Relaxed structures: amorphous SiO2/HfO2 with an oxide layer of 75% Ba and 25% Tl

Each slab has the added oxide between SiO2 below and HfO2 above. Learned potentials melted, quenched and relaxed it. DFT then relaxed only its middle, for up to 12 steps.

A slab (Ba6Hf24O103Si24Tl2), relaxed in r2SCAN:
159
Lattice="10.5 0 0 0 10.5 0 0 0 30" pbc="T T F"
O 4.816 9.271 5.442
O 5.303 1.534 5.568
O 2.946 6.941 5.665
O 7.318 10.379 5.653
O 1.127 8.597 5.756
O 5.71 4.229 5.869
Si 5.718 0.02 6.016
O 1.994 0.681 6.085
O 5.503 6.865 6.15
O 0.053 6.23 6.232
Si 4.252 7.87 6.158
O 3.381 3.003 6.416
O 7.854 5.862 6.368
Si 1.434 7.113 6.351
O 9.991 10.393 6.359
O 0.699 2.908 6.525
Si 5.011 2.874 6.45
O 8.59 2.023 6.643
Si 1.025 9.971 6.584
Si 8.499 0.38 6.665
Si 6.28 5.552 6.656
Si 2.096 2.129 6.841
Si 9.253 5.872 7.2
Si 9.8 2.844 7.372
O 5.594 0.103 7.639
O 3.852 8.416 7.624
O 9.397 4.352 7.739
O 5.571 2.79 7.995
O 1.685 7.072 7.97
O 1.512 9.627 8.114
O 8.112 10.235 8.108
O 6.005 5.307 8.257
O 2.183 1.842 8.446
O 9.069 6.907 8.463
Si 2.499 8.381 8.506
O 10.091 1.973 8.709
Si 6.66 10.375 8.82
Si 5.738 3.947 9.133
Si 0.993 1.777 9.528
O 6.245 8.987 9.629
O 6.621 1.012 9.933
Si 9.239 7.244 10.016
O 10.084 8.643 10.002
O 4.426 3.918 10.084
O 2.379 8.552 10.117
O 7.023 3.943 10.178
O 0.944 0.367 10.319
O 1.183 2.893 10.648
Si 0.958 9.267 10.58
O 10.124 6.069 10.692
O 7.839 7.375 10.83
Si 6.622 8.453 11.135
Si 4.183 4.412 11.617
O 3.552 5.872 11.649
Si 7.207 4.054 11.796
O 5.206 7.861 11.775
Ba 5.052 0.801 11.866
Ba 9.181 0.678 12.041
Si 10.052 5.553 12.236
O 0.749 9.186 12.163
O 7.092 9.574 12.17
Si 1.488 3.061 12.268
O 3.159 3.355 12.315
O 5.687 4.51 12.328
O 8.482 4.946 12.323
O 7.332 2.566 12.442
O 0.627 4.413 12.589
Si 4.071 7.056 12.65
O 2.714 7.859 13.011
O 1.057 1.825 13.123
O 0.048 6.83 13.127
Si 1.11 8.101 13.351
O 4.661 6.514 14.035
Si 7.163 2.199 14.128
O 5.798 1.343 14.247
O 8.461 1.307 14.404
O 0.951 8.789 14.739
O 7.013 3.631 14.847
Hf 6.041 5.41 15.089
Ba 6.986 9.356 15.319
O 7.201 6.792 15.435
Ba 0.221 0.902 15.972
Ba 3.257 8.101 16.511
Tl 9.98 7.699 16.649
O 5.036 4.891 16.678
O 8.767 10.057 16.862
Ba 5.08 2.076 16.977
O 5.207 9.861 17.104
O 1.427 9.573 17.224
Tl 8.745 4.63 17.962
O 0.432 3.398 18.495
O 6.538 6.37 18.602
O 6.874 1.011 18.703
Hf 5.024 5.117 18.747
O 0.269 6.125 18.712
O 3.244 6.22 18.677
O 3.364 0.865 18.78
O 10.45 0.862 18.75
Hf 8.64 10.271 18.809
O 3.447 3.608 18.912
O 3.435 8.879 18.892
Hf 1.6 9.983 19.118
Hf 5.201 9.988 19.133
Hf 1.713 4.732 19.221
O 5.981 3.476 19.3
O 9.981 8.83 19.262
O 7.134 8.996 19.303
Hf 10.416 2.292 20.216
O 8.696 3.335 20.186
Hf 3.267 2.116 20.333
Hf 10.467 7.243 20.328
Hf 6.771 7.304 20.316
Hf 7.059 2.198 20.351
Hf 3.367 7.472 20.366
O 1.623 8.534 20.56
O 5.107 8.562 20.641
O 1.619 3.386 20.742
O 5.051 5.987 20.744
O 8.661 0.805 20.753
O 1.659 0.862 20.775
O 5.122 1.027 20.75
O 8.61 6.482 20.778
O 1.7 6.035 20.858
O 3.388 2.03 22.459
O 6.884 2.026 22.461
O 10.388 2.025 22.465
O 3.39 7.279 22.467
O 6.886 7.276 22.47
O 10.385 7.275 22.47
O 10.389 4.748 22.661
O 3.382 4.753 22.662
O 6.884 4.752 22.661
O 3.384 10.004 22.665
O 6.886 9.998 22.66
O 10.385 10 22.657
Hf 1.634 0.616 22.946
Hf 5.137 0.613 22.948
Hf 8.635 0.614 22.947
Hf 1.635 5.864 22.954
Hf 5.134 5.866 22.955
Hf 8.637 5.865 22.952
Hf 3.385 3.276 24.047
Hf 6.883 3.278 24.045
Hf 10.386 3.279 24.048
Hf 10.386 8.531 24.049
Hf 3.385 8.529 24.051
Hf 6.886 8.527 24.052
O 1.643 1.983 24.42
O 5.137 1.983 24.419
O 8.628 1.986 24.417
O 1.641 7.236 24.423
O 5.136 7.233 24.429
O 8.637 7.235 24.425
O 1.633 4.423 24.48
O 5.131 4.423 24.475
O 8.637 4.425 24.472
O 1.631 9.676 24.474
O 5.137 9.673 24.473
O 8.636 9.677 24.473

A slab (Ba6Hf24O103Si24Tl2), relaxed in r2SCAN:
159
Lattice="10.5 0 0 0 10.5 0 0 0 29" pbc="T T F"
O 3.835 1.949 5.026
O 5.42 7.312 5.025
O 4.566 9.791 5.108
O 7.179 9.641 5.186
O 4.214 4.76 5.273
O 2.009 0.063 5.459
O 0.617 8.298 5.516
O 9.753 10.49 5.518
O 2.869 7.014 5.564
Si 5.799 8.831 5.591
Si 3.579 0.453 5.669
O 0.619 5.64 5.652
Si 4.319 6.324 5.768
O 7.817 1.751 5.875
Si 3.627 3.347 5.872
Si 8.202 0.136 5.998
O 2.006 3.444 6.049
Si 0.658 9.84 6.014
Si 1.352 7.005 6.112
O 9.778 3.491 6.16
Si 0.667 4.243 6.482
Si 8.435 2.931 6.86
O 3.978 0.544 7.247
O 5.976 8.555 7.184
O 4.425 3.103 7.268
O 7.401 4.099 7.383
O 4.625 6.351 7.371
O 0.725 9.852 7.623
O 8.092 10.269 7.593
O 1.272 7.04 7.746
Si 4.677 1.736 8.106
O 0.771 4.534 8.081
O 8.822 2.155 8.227
Si 5.634 7.336 8.197
O 6.238 1.427 8.43
O 3.11 4.799 8.513
Si 7.788 0.97 8.641
Si 1.762 5.712 8.627
O 6.863 6.361 8.646
Si 6.998 4.752 8.864
Si 1.11 9.795 9.204
O 3.94 2.222 9.471
O 5.548 4.285 9.509
O 4.726 7.728 9.536
O 2.608 9.173 9.506
Si 3.954 3.886 9.56
O 0.057 8.742 9.788
O 8.175 4.438 9.923
O 1.032 0.723 9.988
O 2.142 6.572 9.953
Si 3.192 7.804 10.148
O 8.03 0.582 10.163
O 0.311 4.598 10.666
O 9.233 6.643 10.651
O 3.108 4.155 10.915
Si 9.247 5.052 11.022
Si 9.906 8.033 11.073
O 8.712 9.012 11.512
Si 1.032 1.066 11.623
Si 1.607 4.192 11.579
Si 8.485 0.114 11.677
O 3.235 7.744 11.797
O 1.301 2.657 11.992
O 9.935 0.83 12.082
O 0.575 7.764 12.175
O 2.05 0.15 12.42
O 8.832 4.759 12.531
Ba 4.746 10.203 12.522
O 1.786 5.434 12.647
O 7.354 0.504 12.723
Si 1.961 7.085 12.723
Tl 6.909 6.743 12.829
Tl 4.375 3.829 13.728
O 8.974 8.764 14.122
Ba 8.666 2.553 14.186
O 2.14 7.483 14.249
O 5.603 9.323 14.679
O 5.824 5.777 14.765
Ba 0.794 9.815 14.758
O 6.054 2.917 15.183
O 0.515 3.534 15.184
Hf 7.546 9.264 15.254
O 2.163 1.372 15.367
Ba 10.319 6.014 15.436
Si 1.761 2.836 15.896
O 8.28 0.486 16.023
O 3.161 3.726 15.974
Hf 6.419 4.569 16.136
Ba 4.524 0.886 16.311
O 8.452 4.287 16.279
Ba 3.932 7.309 16.251
O 8.01 7.617 16.276
O 2.044 9.202 17.098
O 4.969 5.125 17.459
O 1.533 2.792 17.584
O 6.666 9.497 17.699
O 2.136 5.734 17.753
O 6.952 2.545 17.867
Hf 8.128 0.551 18.028
Hf 3.294 4.061 18.1
O 7.372 5.752 18.08
O 10.054 6.735 18.143
Hf 8.385 7.75 18.177
O 4.194 2.229 18.346
Hf 8.466 3.95 18.309
O 9.287 9.529 18.445
O 9.434 2.014 18.567
O 4.764 7.485 18.948
Hf 2.122 9.476 18.971
O 3.999 10.063 18.956
Hf 0.952 5.952 19.309
Hf 0.693 2.501 19.404
O 10.081 4.344 19.361
Hf 5.806 5.866 19.379
Hf 5.678 9.226 19.436
Hf 5.735 2.544 19.499
O 6.83 0.659 19.801
O 1.62 0.752 19.814
O 4.611 4.288 19.766
O 2.004 4.098 19.868
O 7.18 4.072 19.943
O 1.872 7.684 19.895
O 7.173 7.675 19.893
O 0.656 2.412 21.561
O 5.901 2.427 21.56
O 0.659 5.915 21.563
O 5.904 5.917 21.561
O 0.652 9.42 21.556
O 5.903 9.415 21.553
O 8.435 5.915 21.75
O 3.18 9.42 21.748
O 3.18 2.421 21.76
O 8.429 2.421 21.755
O 3.183 5.918 21.756
O 8.427 9.416 21.759
Hf 2.064 0.669 22.042
Hf 7.317 0.669 22.042
Hf 2.067 4.17 22.047
Hf 7.314 4.17 22.045
Hf 2.067 7.67 22.04
Hf 7.316 7.664 22.041
Hf 4.651 2.421 23.146
Hf 9.901 2.416 23.144
Hf 4.652 5.92 23.146
Hf 9.9 5.915 23.143
Hf 4.651 9.419 23.136
Hf 9.903 9.416 23.141
O 0.694 0.664 23.515
O 5.943 0.671 23.509
O 0.694 4.165 23.517
O 5.945 4.172 23.52
O 0.694 7.671 23.51
O 5.944 7.67 23.513
O 3.503 0.668 23.567
O 8.754 0.67 23.569
O 3.503 4.173 23.577
O 8.753 4.17 23.572
O 3.504 7.673 23.567
O 8.754 7.662 23.569

A slab (Ba6Hf24O103Si24Tl2), relaxed in r2SCAN:
159
Lattice="10.5 0 0 0 10.5 0 0 0 30" pbc="T T F"
O 3.696 0.195 5.483
O 1.957 2.213 5.52
O 0.95 10.071 5.569
O 6.264 9.827 5.683
Si 2.177 0.62 5.943
O 9.173 5.46 5.947
O 7.103 7.134 5.856
O 8.821 9.131 5.866
O 6.562 4.452 5.951
O 1.336 4.87 6.037
O 0.394 7.495 6.198
Si 5.102 0.3 6.339
O 3.919 3.954 6.295
Si 7.304 8.705 6.311
Si 2.313 3.588 6.387
Si 7.601 5.665 6.393
Si 10.387 9.056 6.354
O 5.554 1.892 6.459
Si 0.138 5.901 6.547
Si 5.445 3.518 6.753
O 2.238 0.575 7.551
O 4.855 10.169 7.823
O 2.057 3.175 7.934
O 6.982 8.707 7.924
O 10.259 9.547 7.896
O 7.612 5.646 8.015
O 0.058 5.784 8.162
O 5.776 3.847 8.343
Si 1.889 1.726 8.619
O 4.657 7.613 8.729
Si 5.565 8.991 8.689
O 0.335 1.472 9.015
O 2.021 7.108 8.976
Si 6.919 4.729 9.147
Si 10.296 10.442 9.225
Si 0.767 6.23 9.543
Si 3.481 7.042 9.643
O 2.954 1.549 9.803
O 8.813 0.269 9.867
O 7.719 3.66 10.011
O 3.798 5.47 10.027
O 6.477 5.947 10.154
O 6.097 8.807 10.254
O 0.719 9.813 10.409
O 1.352 5.003 10.486
O 10.318 7.075 10.531
Si 6.52 7.356 10.968
O 3.4 7.875 11.036
Si 2.819 4.837 11.17
Si 8.605 0.848 11.377
Si 3 1.699 11.397
Si 8.267 3.8 11.534
O 9.228 5.062 11.615
O 8.005 7.536 11.578
O 9.049 2.391 11.708
O 3.059 3.32 11.698
O 7.044 0.722 11.771
Si 9.396 6.668 11.827
O 4.357 1.035 11.965
Si 0.753 10.186 12.031
O 1.666 1.11 12.083
O 5.546 7.091 12.246
O 9.632 0.033 12.345
Si 3.933 7.215 12.43
O 3.127 5.747 12.508
O 7.113 4.002 12.637
Si 5.759 0.786 12.771
O 1.253 9.195 13.105
O 9.803 6.985 13.316
O 5.764 9.958 13.659
O 5.901 2.046 13.789
O 3.626 8.004 13.75
Si 6.65 3.504 14.132
Ba 8.085 8.663 14.314
Tl 10.086 2.359 14.534
Ba 3.249 3.219 14.669
O 5.526 4.37 14.855
Ba 1.349 7.368 14.908
O 7.865 3.175 15.133
Hf 4.339 9.329 15.154
O 9.238 0.323 15.436
O 1.601 4.896 15.696
O 3.999 0.64 15.777
O 5.977 8.825 16.174
Ba 6.788 0.901 16.351
O 3.6 8.06 16.492
Tl 9.392 5.242 16.761
O 1.427 9.593 16.936
O 8.741 8.634 17.066
Hf 10.084 10.138 17.076
O 3.475 3.575 17.287
Ba 5.839 4.308 17.517
Hf 2.04 4.939 17.596
O 1.023 6.751 17.687
Hf 5.102 8.056 17.886
Ba 2.789 1.297 18.134
O 0.404 3.797 18.075
O 3.802 6.302 18.323
O 10.257 1.117 18.371
O 6.682 2.03 18.542
O 6.785 6.831 18.563
Hf 1.708 8.324 18.621
O 3.714 9.228 18.748
O 6.522 9.578 18.782
Hf 8.226 8.462 19.042
O 10.336 9.012 19.054
O 8.684 4.643 19.791
O 1.879 4.801 19.93
Hf 6.918 0.825 20.027
Hf 0.042 3.748 20.01
O 5.31 4.864 20.231
O 1.853 10.168 20.171
Hf 10.364 0.426 20.252
Hf 7.154 5.724 20.292
Hf 3.557 5.914 20.278
O 8.49 10.037 20.301
O 4.96 0.665 20.492
O 2.159 7.552 20.513
O 1.135 2.169 20.632
O 8.821 2.028 20.713
O 8.375 7.297 20.699
O 4.857 7.673 20.735
Hf 3.687 9.614 20.715
O 3.353 0.763 22.354
O 6.858 0.764 22.354
O 10.356 0.763 22.355
O 3.361 6.014 22.354
O 6.862 6.014 22.351
O 10.358 6.013 22.353
O 3.361 8.543 22.548
O 6.859 8.541 22.546
O 10.361 8.541 22.549
O 3.362 3.291 22.554
O 6.864 3.292 22.551
O 10.361 3.291 22.552
Hf 1.61 2.179 22.84
Hf 5.113 2.181 22.839
Hf 8.611 2.179 22.84
Hf 1.611 7.43 22.836
Hf 5.11 7.43 22.834
Hf 8.61 7.429 22.833
Hf 3.362 4.765 23.941
Hf 6.864 4.769 23.939
Hf 10.361 4.765 23.94
Hf 3.359 10.017 23.939
Hf 6.859 10.014 23.938
Hf 10.359 10.016 23.939
O 1.608 0.811 24.313
O 5.107 0.812 24.31
O 8.609 0.812 24.315
O 1.612 6.061 24.309
O 5.113 6.062 24.308
O 8.611 6.065 24.311
O 1.61 3.619 24.368
O 5.114 3.621 24.365
O 8.612 3.622 24.365
O 1.61 8.87 24.361
O 5.11 8.87 24.362
O 8.608 8.871 24.358

A slab (Ba6Hf24O103Si24Tl2), relaxed in r2SCAN:
159
Lattice="10.5 0 0 0 10.5 0 0 0 30" pbc="T T F"
O 8.274 3.358 5.369
O 6.327 1.685 5.45
O 5.627 4.313 5.684
O 10.084 5.055 5.778
O 4.597 10.316 5.81
O 1.891 0.118 5.909
Si 6.782 3.162 5.941
O 0.167 2.249 6.083
Si 9.652 3.538 6.225
O 1.067 7.062 6.231
O 9.786 10.264 6.21
O 9.02 7.674 6.25
O 7.184 9.766 6.313
Si 5.993 0.391 6.378
O 3.303 5.57 6.526
O 3.271 8.268 6.45
Si 3.222 9.884 6.531
Si 0.534 0.724 6.613
Si 10.114 6.482 6.588
Si 8.67 9.215 6.741
Si 2.508 6.942 6.943
Si 4.653 4.762 6.95
O 6.888 3.154 7.569
O 4.352 3.371 7.787
O 9.363 3.619 7.808
O 5.704 0.952 7.902
O 5.41 5.811 7.916
O 3.261 10.345 8.083
O 0.81 0.624 8.242
O 9.987 6.098 8.181
Si 5.638 2.513 8.375
O 8.748 9.251 8.363
O 2.224 7.022 8.535
Si 9.175 4.836 8.847
O 6.569 7.898 8.86
Si 2.168 0.381 9.132
O 7.698 5.417 9.111
Si 6.348 6.304 9.116
Si 7.73 8.817 9.556
Si 1.843 7.833 9.87
O 1.782 9.452 9.864
O 5.628 2.717 9.96
O 2.535 1.367 10.309
O 9.883 4.452 10.264
O 0.404 7.295 10.304
O 7.372 10.208 10.348
O 5.676 6.077 10.582
O 8.387 7.827 10.614
O 2.953 7.245 10.878
Ba 10.01 1.164 11.21
Si 9.794 7.693 11.42
Si 5.426 2.656 11.571
Si 10.293 4.89 11.835
Si 2.825 1.144 11.972
O 1.406 5.261 12.013
Si 7.093 10.463 11.971
O 6.27 1.388 12.071
O 3.953 2.321 12.137
Si 5.47 5.643 12.13
O 5.962 4.053 12.239
Si 2.568 6.384 12.194
O 10.21 9.001 12.167
O 9.563 6.293 12.261
O 3.292 10.122 12.346
O 6.232 9.192 12.43
O 3.906 5.551 12.56
O 1.48 1.546 12.689
O 9.915 3.614 12.711
O 8.354 0.333 12.85
O 6.143 6.671 13.199
O 2.239 7.568 13.256
Si 2.975 9.031 13.598
Si 6.024 8.257 13.76
O 4.453 8.544 14.165
Tl 0.899 2.974 14.434
Ba 9.931 9.03 14.734
O 2.064 9.745 14.669
Ba 7.124 1.968 14.767
O 7.064 8.589 14.91
O 8.66 0.279 16.006
O 5.794 0.484 16.405
O 6.012 3.314 16.595
Tl 1.006 6.224 16.591
Ba 4.937 5.754 16.827
Ba 3.363 10.286 16.794
Hf 7.205 9.751 16.925
O 9.796 7.743 17.216
O 2.799 7.599 17.349
O 6.002 8.042 17.413
Ba 9.655 2.245 17.936
Hf 6.016 2.322 18.284
O 7.432 0.802 18.385
O 1.379 1.329 18.663
O 4.161 1.502 18.722
O 1.074 4.055 18.807
O 4.297 4.055 18.825
O 7.566 3.534 18.889
O 0.872 9.315 18.935
O 7.847 8.912 19.023
O 4.306 9.39 19.068
Hf 9.77 7.965 19.166
Hf 2.567 8.121 19.245
Hf 2.621 2.747 19.331
Hf 5.88 8.009 19.383
O 6.387 6.108 19.784
O 9.265 6.096 19.808
O 1.108 6.879 19.787
O 4.077 6.928 19.889
O 9.55 1.117 20.235
Hf 7.834 0.088 20.399
Hf 0.857 0.198 20.443
Hf 7.829 4.745 20.397
Hf 0.616 5.074 20.442
O 6.118 1.254 20.488
Hf 4.541 5.104 20.516
Hf 4.362 0.29 20.555
O 2.622 1.452 20.882
O 2.607 4.219 20.924
O 9.625 9.177 20.948
O 9.596 3.877 21.019
O 6.091 9.23 20.994
O 2.566 9.34 20.985
O 6.052 3.94 21.081
O 0.839 5.185 22.634
O 4.341 5.189 22.635
O 7.832 5.19 22.636
O 0.839 10.434 22.629
O 4.34 10.438 22.631
O 7.831 10.438 22.63
O 0.842 2.659 22.825
O 4.344 2.661 22.83
O 7.842 2.662 22.828
O 0.842 7.908 22.827
O 4.342 7.91 22.831
O 7.84 7.911 22.828
Hf 2.592 3.774 23.116
Hf 6.092 3.779 23.119
Hf 9.592 3.774 23.116
Hf 2.594 9.023 23.113
Hf 6.091 9.028 23.116
Hf 9.592 9.022 23.112
Hf 0.842 1.187 24.212
Hf 4.343 1.188 24.216
Hf 7.841 1.189 24.214
Hf 0.842 6.437 24.216
Hf 4.343 6.438 24.22
Hf 7.84 6.44 24.219
O 2.591 2.333 24.642
O 6.093 2.336 24.642
O 9.593 2.334 24.641
O 2.592 5.143 24.59
O 6.089 5.145 24.598
O 9.591 5.144 24.587
O 2.591 7.585 24.644
O 6.093 7.587 24.645
O 9.592 7.585 24.642
O 2.591 10.393 24.584
O 6.09 10.394 24.592
O 9.589 10.393 24.582

A slab (Ba6Hf24O103Si24Tl2), relaxed in r2SCAN:
159
Lattice="10.5 0 0 0 10.5 0 0 0 30" pbc="T T F"
O 10.432 10.447 5.218
O 2.629 0.649 5.319
O 0.204 5.222 5.316
O 7.85 9.579 5.341
O 2.8 4.302 5.435
O 0.784 2.546 5.496
O 5.471 4.987 5.547
O 8.093 5.905 5.507
O 6.049 7.687 5.7
O 9.876 7.841 5.669
O 5.212 10.276 5.715
Si 1.084 0.961 5.799
Si 1.238 4.073 5.897
Si 9.383 9.387 5.911
O 4.524 2.376 6.031
Si 6.55 6.152 6.014
Si 9.622 6.257 6.016
Si 4.257 4.004 6.13
Si 6.425 9.243 6.099
Si 4.026 0.804 6.187
O 1.032 0.646 7.387
O 1.184 4.244 7.509
O 9.28 9.691 7.516
O 6.723 6.075 7.608
O 9.85 6.064 7.635
O 3.598 0.367 7.72
O 4.113 4.438 7.688
O 6.734 9.429 7.701
Si 2.177 0.593 8.509
Si 0.467 5.274 8.529
Si 8.024 10.09 8.464
O 7.815 1.216 8.555
O 1.583 6.461 8.719
O 4.383 7.098 8.713
O 5.628 2.714 8.834
Si 5.9 6.493 8.962
Si 4.572 4.027 9.302
O 1.763 9.73 9.31
O 2.362 1.802 9.546
Si 7.008 2.236 9.519
Si 3.006 6.621 9.477
O 8.025 3.489 9.81
O 0.06 4.41 9.831
O 5.75 5.105 9.808
O 8.226 9.541 9.943
O 3.3 5.127 10.014
O 6.643 7.467 10.021
O 0.007 7.91 10.497
Si 9.132 4.292 10.629
Si 1.384 8.779 10.56
O 2.639 7.698 10.677
O 4.376 0.467 10.837
Si 3.394 1.741 10.81
O 4.178 3.141 10.763
O 8.775 5.843 10.863
Si 7.376 8.594 10.921
O 6.772 1.506 10.961
Si 9.662 7.043 11.623
Si 5.756 0.501 11.735
O 6.274 9.459 11.707
O 1.203 9.796 11.808
O 8.371 7.983 12.04
O 2.461 1.655 12.134
O 9.43 3.58 12.056
Ba 1.837 4.427 12.261
Ba 6.017 5.165 12.666
O 0.162 6.509 12.722
Si 1.803 0.337 12.891
O 5.486 0.914 13.241
Si 8.793 3.824 13.587
O 0.611 1.064 13.74
Tl 4.28 8.198 13.701
O 7.492 2.911 13.829
O 8.341 5.332 13.809
O 2.773 10.007 13.839
O 4.626 3.614 14.141
O 2.39 5.467 14.397
O 10.098 3.456 14.52
Hf 5.882 2.132 14.823
Si 0.576 2.199 14.937
O 2.014 2.785 15.274
Ba 0.19 6.228 15.366
Hf 3.475 4.469 15.647
O 7.312 0.664 15.785
O 4.855 5.938 15.948
O 4.609 1.08 16.137
O 10.453 1.369 16.182
O 4.526 8.762 16.162
Ba 2.377 10.283 16.268
O 5.691 3.355 16.534
Tl 7.329 5.185 16.565
Hf 9.046 0.042 16.907
Hf 5.885 10.169 16.901
O 2.48 6.136 17.072
Hf 4.297 7.162 17.439
O 7.632 9.095 17.368
O 0.087 9.185 17.353
O 3.017 3.614 17.716
Hf 4.721 2.382 18.017
O 6.191 6.67 18.205
O 6.159 1.026 18.316
O 0.136 5.076 18.293
O 2.604 8.513 18.538
O 9.184 0.83 18.585
O 5.188 8.982 18.692
O 3.478 0.817 18.82
Ba 1.012 1.877 18.829
Hf 2.167 5.145 18.869
Hf 0.628 8.577 19.214
O 3.944 6.043 19.286
Hf 7.2 8.479 19.267
O 9.205 7.661 19.372
O 5.447 3.478 19.488
O 7.909 4.803 19.539
Hf 5.817 5.393 19.799
Hf 9.614 5.715 19.824
Hf 3.629 9.653 19.837
Ba 7.661 2.141 20.051
O 1.16 6.78 20.092
O 1.536 3.732 20.277
O 1.413 10.117 20.25
O 7.13 10.066 20.417
O 6.806 7.064 20.62
O 4.782 9.164 21.585
O 10.27 5.306 21.806
O 5.159 5.397 21.84
O 10.425 1.604 21.984
O 10.443 8.561 21.998
O 2.424 8.652 22.038
O 5.236 1.686 22.095
O 2.502 5.19 22.097
O 2.442 1.534 22.183
Hf 1.601 3.398 22.325
Hf 1.395 6.852 22.343
Hf 6.428 10.347 22.331
O 7.696 4.891 22.387
Hf 1.313 10.348 22.407
Hf 6.637 6.717 22.514
O 7.672 8.742 22.558
O 7.747 1.258 22.983
Hf 6.549 3.196 23.473
Hf 3.912 8.625 23.452
Hf 9.275 5.076 23.571
Hf 4.031 5.326 23.606
Hf 9.334 8.418 23.609
Hf 3.963 1.439 23.705
Hf 9.508 1.739 23.704
O 3.188 3.403 23.775
O 0.272 3.402 23.85
O 0.081 6.828 23.913
O 2.768 6.943 23.941
O 5.26 7.155 23.888
O 5.207 10.162 23.901
O 8.141 6.768 24.032
O 2.657 10.285 24.014
O 10.18 10.313 24.057
O 8.359 3.348 24.413
O 5.72 4.681 24.392
O 5.489 2.129 24.712

A slab (Ba6Hf24O103Si24Tl2), relaxed in r2SCAN:
159
Lattice="10.5 0 0 0 10.5 0 0 0 30" pbc="T T F"
O 8.019 7.15 5.42
O 6.321 9.27 5.525
O 5.318 6.712 5.671
O 4.869 4.063 5.812
O 8.17 0.663 5.875
O 5.598 1.404 6.047
Si 6.573 7.713 5.998
O 0.346 6.641 6.067
O 3.066 2.214 6.225
Si 6.651 0.181 6.312
O 2.818 5.676 6.318
Si 4.449 5.534 6.412
O 0.367 1.914 6.463
Si 4.62 2.615 6.545
Si 9.285 6.987 6.458
O 8.524 3.012 6.644
Si 9.27 1.555 6.74
O 1.88 10.378 6.79
Si 1.857 1.486 7.022
Si 1.638 6.504 7.069
O 9.398 8.479 7.111
O 8.886 5.684 7.341
O 2.342 7.92 7.389
O 6.735 7.722 7.618
Si 8.494 4.187 7.757
O 6.513 10.289 7.91
O 4.791 5.529 8.008
Si 1.972 9.331 8.024
O 9.37 0.597 8.063
O 4.869 2.918 8.146
Si 9.541 9.507 8.367
O 7.057 4.287 8.457
O 1.124 5.967 8.535
O 2.27 1.735 8.61
Si 6.81 8.898 8.727
O 9.59 3.572 8.785
Si 5.484 4.293 8.802
O 0.569 9.319 8.86
O 3.149 9.835 9.015
O 8.346 8.996 9.331
Si 3.103 0.821 9.687
O 5.901 9.087 10.037
O 4.63 0.954 10.236
Si 0.98 5.941 10.163
Si 9.636 3.679 10.403
O 5.181 4.291 10.386
O 0.627 4.392 10.672
O 2.48 6.28 10.737
Si 5.848 0.034 10.839
O 10.441 6.96 10.808
O 7.147 0.99 10.86
O 2.192 1.014 11.032
O 9.623 2.154 10.998
O 8.475 4.5 11.075
Si 8.493 1.278 11.796
Tl 8.085 6.568 11.915
Si 4.835 4.13 11.954
O 3.639 8.252 12.024
O 3.808 2.857 12.245
Si 3.075 6.694 12.189
Ba 0.602 9.022 12.174
O 9.101 10.379 12.215
O 5.575 10.022 12.366
Si 2.703 1.629 12.463
O 4.211 5.54 12.504
O 6.084 3.86 12.926
O 8.038 2.133 13.119
Si 4.257 9.365 13.078
O 3.328 0.259 13.178
O 1.999 6.72 13.371
O 1.634 2.094 13.509
Ba 0.515 4.432 13.466
Si 7.462 3.501 13.814
O 8.524 4.685 13.988
Tl 7.748 9.519 14.2
O 4.289 8.774 14.535
O 10.436 9.556 15.131
Ba 4.606 2.49 15.168
O 6.884 3.197 15.307
Ba 2.026 0.17 15.624
O 2.06 4.414 15.561
O 8.631 7.412 15.682
Ba 3.26 6.784 15.816
O 4.759 0.257 16.727
Ba 7.968 5.277 16.661
Hf 9.702 8.603 16.655
O 0.607 1.899 16.997
O 1.077 7.676 17.032
O 7.446 10.129 16.981
Hf 1.634 3.604 17.232
Si 5.881 9.711 17.28
O 3.33 2.546 17.429
O 5.645 8.099 17.368
O 10.238 4.723 18.138
O 2.389 5.252 18.361
O 9.59 10.041 18.434
O 2.363 0.104 18.457
O 5.965 5.459 18.532
O 9.371 7.349 18.484
Hf 0.707 6.587 18.676
Hf 7.701 0.768 18.774
Hf 4.281 1.205 18.781
O 6.342 2.318 18.847
Hf 0.514 1.072 18.85
O 5.842 10.227 18.864
O 9.2 2.155 19.205
Hf 5.642 7.309 19.265
O 1.243 2.878 19.548
O 3.762 7.94 19.508
O 4.151 2.908 19.958
Hf 9.735 3.931 19.973
Hf 5.96 4.035 19.951
O 7.377 7.844 20.049
Hf 2.696 4.272 20.126
O 0.784 8.047 20.058
Hf 9.184 8.73 20.101
Hf 2.496 9.315 20.109
O 7.895 4.653 20.349
O 3.945 0.216 20.517
O 0.784 5.282 20.534
O 8.039 10.461 20.501
O 0.79 0.103 20.587
O 4.404 5.396 20.558
O 2.546 4.051 22.184
O 6.041 4.053 22.187
O 9.551 4.055 22.186
O 2.541 9.302 22.179
O 6.051 9.303 22.18
O 9.546 9.305 22.179
O 2.55 1.33 22.367
O 6.044 1.331 22.372
O 9.547 1.33 22.373
O 2.547 6.576 22.377
O 6.046 6.579 22.375
O 9.544 6.579 22.375
Hf 0.798 0.211 22.659
Hf 4.296 0.213 22.658
Hf 7.796 0.213 22.661
Hf 0.795 5.46 22.669
Hf 4.296 5.46 22.669
Hf 7.795 5.463 22.666
Hf 2.549 2.795 23.765
Hf 6.045 2.796 23.767
Hf 9.549 2.796 23.766
Hf 2.546 8.046 23.764
Hf 6.047 8.047 23.763
Hf 9.546 8.05 23.764
O 0.801 4.088 24.143
O 4.292 4.086 24.143
O 7.796 4.089 24.137
O 0.795 9.34 24.134
O 4.294 9.337 24.126
O 7.798 9.342 24.135
O 0.8 1.646 24.186
O 4.296 1.643 24.192
O 7.796 1.649 24.189
O 0.794 6.899 24.192
O 4.298 6.896 24.195
O 7.795 6.899 24.192
